Relaxed surfaces of Sc3SiTe2 (C2/m)

Miller indices refer to the conventional cell with roughly a = 7.0 Å, b = 12.2 Å, c = 7.1 Å, beta = 109.2°. A slab's termination, or an adsorbate's site, needn't be the most stable one. Unless it was free, the lattice is the bulk crystal's, which may come from another functional.

A (131) slab (18 Sc, 6 Si and 12 Te atoms), relaxed in RPBE:
36
Lattice="9.2402 0 0 -3.7908 11.0132 0 0 0 21.1335" pbc="T T F"
Te 8.203 2.756 7.45
Te 4.518 4.614 7.365
Te 0.861 6.447 7.481
Te 2.648 10.129 7.477
Si 2.716 0.897 7.649
Si 6.376 8.307 7.648
Sc -0.342 9.288 7.747
Sc 1.816 3.404 7.761
Sc 3.855 7.474 7.759
Sc -3.604 10.927 7.774
Sc 7.262 5.723 7.939
Sc 5.29 1.796 7.953
Sc 2.921 1.036 10.48
Te 3.476 7.348 10.541
Sc 6.351 8.083 10.468
Te -0.006 0.073 10.593
Si 5.474 1.899 10.573
Sc 7.984 2.91 10.567
Te 1.735 3.71 10.567
Sc 4.727 4.511 10.566
Si 7.237 5.522 10.561
Te -0.16 9.217 10.567
Sc 0.55 6.385 10.653
Sc 2.569 10.352 10.665
Sc 5.449 1.698 13.194
Sc -1.82 5.625 13.181
Sc 1.654 4.017 13.373
Sc 3.284 7.508 13.359
Sc 0.022 9.146 13.387
Sc 5.065 10.96 13.374
Si 0.755 6.524 13.485
Si 2.544 10.127 13.485
Te 2.61 0.973 13.652
Te 4.507 4.665 13.684
Te 6.272 8.305 13.656
Te 8.193 2.807 13.769

A (131) slab with N added as an adsorbate (1 N, 18 Sc, 6 Si and 12 Te atoms), relaxed in RPBE with the first 22 atoms held:
37
Lattice="9.2402 0 0 -3.7908 11.0132 0 0 0 21.1335" pbc="T T F"
Te 4.518 4.614 6.115
Te 8.203 2.756 6.2
Te 0.861 6.447 6.231
Te 2.648 10.129 6.227
Si 2.716 0.897 6.399
Si 6.376 8.307 6.398
Sc 1.816 3.404 6.511
Sc 3.855 7.474 6.509
Sc -0.342 9.288 6.497
Sc -3.604 10.927 6.524
Sc 5.29 1.796 6.703
Sc 7.262 5.723 6.689
Sc 2.921 1.036 9.23
Sc 6.351 8.083 9.218
Te -0.006 0.073 9.343
Si 5.474 1.899 9.323
Sc 7.984 2.91 9.317
Te 1.735 3.71 9.317
Sc 4.727 4.511 9.316
Si 7.237 5.522 9.311
Te 3.476 7.348 9.291
Te -0.16 9.217 9.317
Sc 0.549 6.389 9.338
Sc 2.572 10.356 9.407
Sc -1.925 5.613 11.918
Sc 5.491 1.677 11.95
Sc -0.05 9.34 12.137
Sc 5.051 10.953 12.126
Si 0.524 6.705 12.204
Sc 3.169 7.424 12.238
Si 2.526 10.134 12.223
Sc 1.703 4.275 12.263
Te 2.594 1.054 12.396
Te 4.662 4.502 12.358
Te 6.214 8.312 12.403
Te 8.256 2.824 12.476
N 1.953 6.057 13.08

A (131) slab with N added as an adsorbate (1 N, 18 Sc, 6 Si and 12 Te atoms), relaxed in RPBE with the first 22 atoms held:
37
Lattice="9.2402 0 0 -3.7908 11.0132 0 0 0 21.1335" pbc="T T F"
Te 4.518 4.614 6.115
Te 8.203 2.756 6.2
Te 0.861 6.447 6.231
Te 2.648 10.129 6.227
Si 2.716 0.897 6.399
Si 6.376 8.307 6.398
Sc 1.816 3.404 6.511
Sc 3.855 7.474 6.509
Sc -0.342 9.288 6.497
Sc -3.604 10.927 6.524
Sc 5.29 1.796 6.703
Sc 7.262 5.723 6.689
Sc 2.921 1.036 9.23
Sc 6.351 8.083 9.218
Te -0.006 0.073 9.343
Si 5.474 1.899 9.323
Sc 7.984 2.91 9.317
Te 1.735 3.71 9.317
Sc 4.727 4.511 9.316
Si 7.237 5.522 9.311
Te 3.476 7.348 9.291
Te -0.16 9.217 9.317
Sc 0.539 6.373 9.358
Sc 2.575 10.37 9.375
Sc -1.744 5.668 11.942
Sc 5.449 1.564 11.958
Sc 1.643 4.147 12.126
Sc 4.965 10.91 12.123
Sc 3.413 7.405 12.162
Sc -0.114 9.244 12.169
Si 2.495 10.013 12.24
Si 0.799 6.634 12.252
Te 2.553 1.045 12.386
Te 4.562 4.584 12.419
Te 8.191 2.806 12.486
Te 6.269 8.303 12.457
N 1.642 8.322 12.706

A (10-1) slab (18 Sc, 6 Si and 12 Te atoms), relaxed in RPBE:
36
Lattice="8.2835 0 0 0 12.2882 0 0 0 21.0954" pbc="T T F"
Te 2.11 6.144 7.441
Te 6.235 6.144 7.358
Te 2.107 1.991 7.461
Te 2.107 10.297 7.461
Si 6.261 2.04 7.622
Si 6.261 10.248 7.622
Sc 8.049 0 7.733
Sc 4.34 3.89 7.745
Sc 4.34 8.398 7.745
Sc 4.465 0 7.752
Sc 8.208 3.974 7.925
Sc 8.208 8.315 7.925
Sc 6.334 2.201 10.44
Sc 6.334 10.087 10.44
Te 0 0 10.548
Te 4.142 0 10.548
Si 0 4.092 10.548
Te 4.142 4.214 10.548
Sc 1.769 6.144 10.524
Te 4.142 8.074 10.548
Si 0 8.196 10.548
Sc 6.515 6.144 10.571
Sc 1.949 2.201 10.656
Sc 1.949 10.087 10.656
Sc 0.075 3.974 13.17
Sc 0.075 8.315 13.17
Sc 3.819 0 13.343
Sc 0.234 0 13.362
Sc 3.944 3.89 13.35
Sc 3.944 8.398 13.35
Si 2.023 2.04 13.474
Si 2.023 10.248 13.474
Te 6.177 1.991 13.634
Te 6.177 10.297 13.634
Te 2.049 6.144 13.737
Te 6.174 6.144 13.654

A (10-1) slab with N added as an adsorbate (1 N, 18 Sc, 6 Si and 12 Te atoms), relaxed in RPBE with the first 22 atoms held:
37
Lattice="8.2835 0 0 0 12.2882 0 0 0 21.0954" pbc="T T F"
Te 6.235 6.144 6.108
Te 2.107 1.991 6.211
Te 2.11 6.144 6.191
Te 2.107 10.297 6.211
Si 6.261 2.04 6.372
Si 6.261 10.248 6.372
Sc 4.465 0 6.502
Sc 8.049 0 6.483
Sc 4.34 3.89 6.495
Sc 4.34 8.398 6.495
Sc 8.208 3.974 6.675
Sc 8.208 8.315 6.675
Sc 6.334 2.201 9.19
Sc 6.334 10.087 9.19
Te 0 0 9.298
Te 4.142 0 9.298
Si 0 4.092 9.298
Te 4.142 4.214 9.298
Sc 1.769 6.144 9.274
Sc 6.515 6.144 9.321
Te 4.142 8.074 9.298
Si 0 8.196 9.298
Sc 1.953 2.203 9.384
Sc 1.958 10.091 9.366
Sc 0.007 4.07 11.917
Sc 0.041 8.287 11.92
Sc 4.041 4.018 12.095
Sc 3.996 8.377 12.103
Si 2.027 10.073 12.068
Sc 3.689 0 12.233
Si 2.033 2.258 12.211
Sc 0.389 0.016 12.253
Te 6.181 1.989 12.363
Te 6.186 10.307 12.392
Te 2.051 6.168 12.475
Te 6.176 6.17 12.473
N 2.041 0.697 13.124

A (10-1) slab with N added as an adsorbate (1 N, 18 Sc, 6 Si and 12 Te atoms), relaxed in RPBE with the first 22 atoms held:
37
Lattice="8.2835 0 0 0 12.2882 0 0 0 21.0954" pbc="T T F"
Te 6.235 6.144 6.108
Te 2.107 1.991 6.211
Te 2.11 6.144 6.191
Te 2.107 10.297 6.211
Si 6.261 2.04 6.372
Si 6.261 10.248 6.372
Sc 4.465 0 6.502
Sc 8.049 0 6.483
Sc 4.34 3.89 6.495
Sc 4.34 8.398 6.495
Sc 8.208 3.974 6.675
Sc 8.208 8.315 6.675
Sc 6.334 2.201 9.19
Sc 6.334 10.087 9.19
Te 0 0 9.298
Te 4.142 0 9.298
Si 0 4.092 9.298
Te 4.142 4.214 9.298
Sc 1.769 6.144 9.274
Sc 6.515 6.144 9.321
Te 4.142 8.074 9.298
Si 0 8.196 9.298
Sc 1.944 2.221 9.373
Sc 1.944 10.067 9.373
Sc 0.12 3.922 11.932
Sc 0.12 8.366 11.932
Sc 0.035 0 12.143
Sc 3.961 0 12.147
Sc 3.822 3.81 12.101
Sc 3.822 8.479 12.101
Si 1.992 1.917 12.23
Si 1.992 10.371 12.23
Te 6.148 2.064 12.428
Te 6.181 6.144 12.351
Te 6.148 10.225 12.428
Te 2.035 6.144 12.495
N 1.991 0 12.724
